Relaxed surfaces of HgZn2Se3 (Imm2)

Miller indices refer to the conventional cell with roughly a = 4.1 Å, b = 12.4 Å, c = 5.8 Å. A slab's termination, or an adsorbate's site, needn't be the most stable one. Unless it was free, the lattice is the bulk crystal's, which may come from another functional.

A (010) slab (3 Hg, 9 Se and 6 Zn atoms), relaxed in r2SCAN with the first 6 atoms held:
18
Lattice="4.0995 0 0 0 5.8642 0 0 0 30.5775" pbc="T T F"
Zn 2.05 2.919 13.246
Se 0 1.549 13.344
Se 2.05 4.481 15.142
Zn 0 5.851 15.239
Se 0 1.256 17.331
Hg 2.05 2.96 17.331
Se 2.05 4.359 7.014
Zn 0 5.449 7.616
Se 0 1.54 9.001
Zn 2.05 2.921 8.972
Se 2.05 4.154 11.13
Hg 0 5.857 11.199
Zn 0 5.835 19.398
Se 2.05 4.452 19.55
Se 0 1.561 21.29
Zn 2.05 2.939 21.546
Hg 0 5.446 22.963
Se 2.05 4.047 23.702

A (100) slab (5 Hg, 15 Se and 10 Zn atoms), relaxed in r2SCAN:
30
Lattice="5.8642 0 0 0 12.3528 0 0 0 22.3389" pbc="T T F"
Se 1.237 6.176 6.767
Se 1.566 2.237 6.973
Se 1.566 10.116 6.973
Hg 0.381 0 7.512
Zn 0.287 4.147 7.593
Zn 0.287 8.206 7.593
Hg 2.777 6.176 8.912
Se 4.099 0 9.062
Zn 2.805 2.095 9.068
Zn 2.805 10.257 9.068
Se 4.361 4.022 9.167
Se 4.361 8.331 9.167
Hg 5.746 0 11.169
Se 1.466 2.184 11.169
Zn 5.783 4.123 11.169
Se 1.252 6.176 11.169
Zn 5.783 8.23 11.169
Se 1.466 10.169 11.169
Se 4.361 4.022 13.172
Se 4.361 8.331 13.172
Se 4.099 0 13.277
Zn 2.805 2.095 13.271
Zn 2.805 10.257 13.271
Hg 2.777 6.176 13.427
Zn 0.287 4.147 14.746
Zn 0.287 8.206 14.746
Hg 0.381 0 14.827
Se 1.566 2.237 15.366
Se 1.566 10.116 15.366
Se 1.237 6.176 15.572

A (010) slab (3 Hg, 9 Se and 6 Zn atoms), relaxed in r2SCAN:
18
Lattice="4.0995 0 0 0 5.8642 0 0 0 30.871" pbc="T T F"
Se 0 1.537 6.895
Zn 2.05 2.557 7.64
Hg 0 0.123 9.112
Se 2.05 4.269 9.307
Se 0 1.578 11.414
Zn 2.05 2.959 11.393
Zn 0 0.038 13.329
Se 2.05 4.531 13.261
Se 0 1.297 15.435
Hg 2.05 2.996 15.435
Zn 0 0.038 17.542
Se 2.05 4.531 17.61
Se 0 1.578 19.457
Zn 2.05 2.959 19.478
Se 2.05 4.269 21.564
Hg 0 0.123 21.759
Zn 2.05 2.557 23.231
Se 0 1.537 23.976

A (132) slab (5 Hg, 15 Se and 10 Zn atoms), relaxed in r2SCAN with the first 6 atoms held:
30
Lattice="7.1377 0 0 0.0545 10.0801 0 0 0 22.6668" pbc="T T F"
Se 6.06 5.983 11.197
Se 3.43 2.453 11.339
Zn 3.594 10.068 11.32
Hg 5.949 3.324 11.365
Zn 1.254 6.708 11.353
Se 1.312 9.172 11.469
Se 1.358 9.351 6.852
Se 5.73 5.899 7.086
Se 3.548 2.574 7.205
Hg 0.911 6.909 7.63
Zn 3.293 0.256 7.731
Zn 5.617 3.615 7.769
Hg 0.176 9.974 9.137
Se 0.12 2.583 9.158
Zn 2.452 3.368 9.229
Zn 4.789 6.708 9.187
Se 4.731 9.187 9.309
Se 2.507 5.824 9.423
Se 2.341 5.786 13.348
Se 4.866 9.337 13.287
Se 0.125 2.39 13.51
Zn 2.424 3.324 13.452
Hg 4.888 6.69 13.544
Zn 0.077 9.983 13.486
Zn 5.726 3.535 14.937
Zn 0.889 6.816 14.931
Hg 3.109 0.286 15.048
Se 3.551 2.779 15.549
Se 0.982 9.112 15.587
Se 6.037 5.768 15.726

A (130) slab (10 Hg, 30 Se and 20 Zn atoms), relaxed in r2SCAN:
60
Lattice="5.8642 0 0 0 17.4311 0 0 0 28.7123" pbc="T T F"
Hg 5.801 5.886 8.187
Se 1.683 1.418 8.422
Se 4.002 4.24 8.355
Se 4.388 9.907 8.432
Zn 0.012 11.602 8.367
Se 1.448 13.342 8.399
Zn 0.025 17.329 8.413
Se 1.725 7.507 8.592
Se 4.255 15.798 8.615
Hg 5.817 2.909 9.898
Hg 2.959 11.676 9.91
Zn 2.918 5.807 9.977
Zn 0.034 8.688 10.002
Zn 5.852 14.519 10.039
Zn 2.91 17.358 10.004
Se 4.2 1.436 11.446
Se 4.499 7.14 11.353
Se 1.292 10.218 11.44
Se 1.517 15.887 11.414
Se 1.53 4.423 11.495
Se 4.49 13.141 11.561
Zn 2.903 2.925 12.897
Zn 0.002 5.767 12.869
Hg 2.977 8.713 12.867
Zn 0.001 11.646 12.948
Zn 2.93 14.508 12.888
Hg 0.02 0.028 12.957
Se 4.488 4.248 14.242
Se 1.262 7.275 14.326
Se 1.559 13 14.276
Se 4.491 10.254 14.436
Se 4.194 15.979 14.386
Se 1.556 1.575 14.47
Zn 2.934 0.056 15.844
Zn 5.835 2.898 15.816
Hg 2.952 5.795 15.756
Zn 5.862 8.746 15.824
Zn 2.933 11.608 15.764
Hg 0.045 14.541 15.846
Se 4.462 1.4 17.217
Se 1.558 10.113 17.151
Se 1.268 4.387 17.267
Se 4.449 7.368 17.299
Se 4.224 13.037 17.272
Se 1.567 16.114 17.359
Zn 5.85 0.016 18.735
Zn 5.843 5.896 18.708
Zn 2.92 8.736 18.673
Zn 2.966 14.566 18.71
Hg 2.885 2.914 18.814
Hg 0.027 11.578 18.802
Se 1.323 7.457 20.098
Se 4.657 15.748 20.12
Se 4.616 4.405 20.29
Zn 2.957 5.925 20.299
Se 4.38 9.913 20.313
Zn 2.944 11.652 20.345
Se 1.456 13.347 20.281
Se 1.07 1.584 20.357
Hg 2.869 17.368 20.525
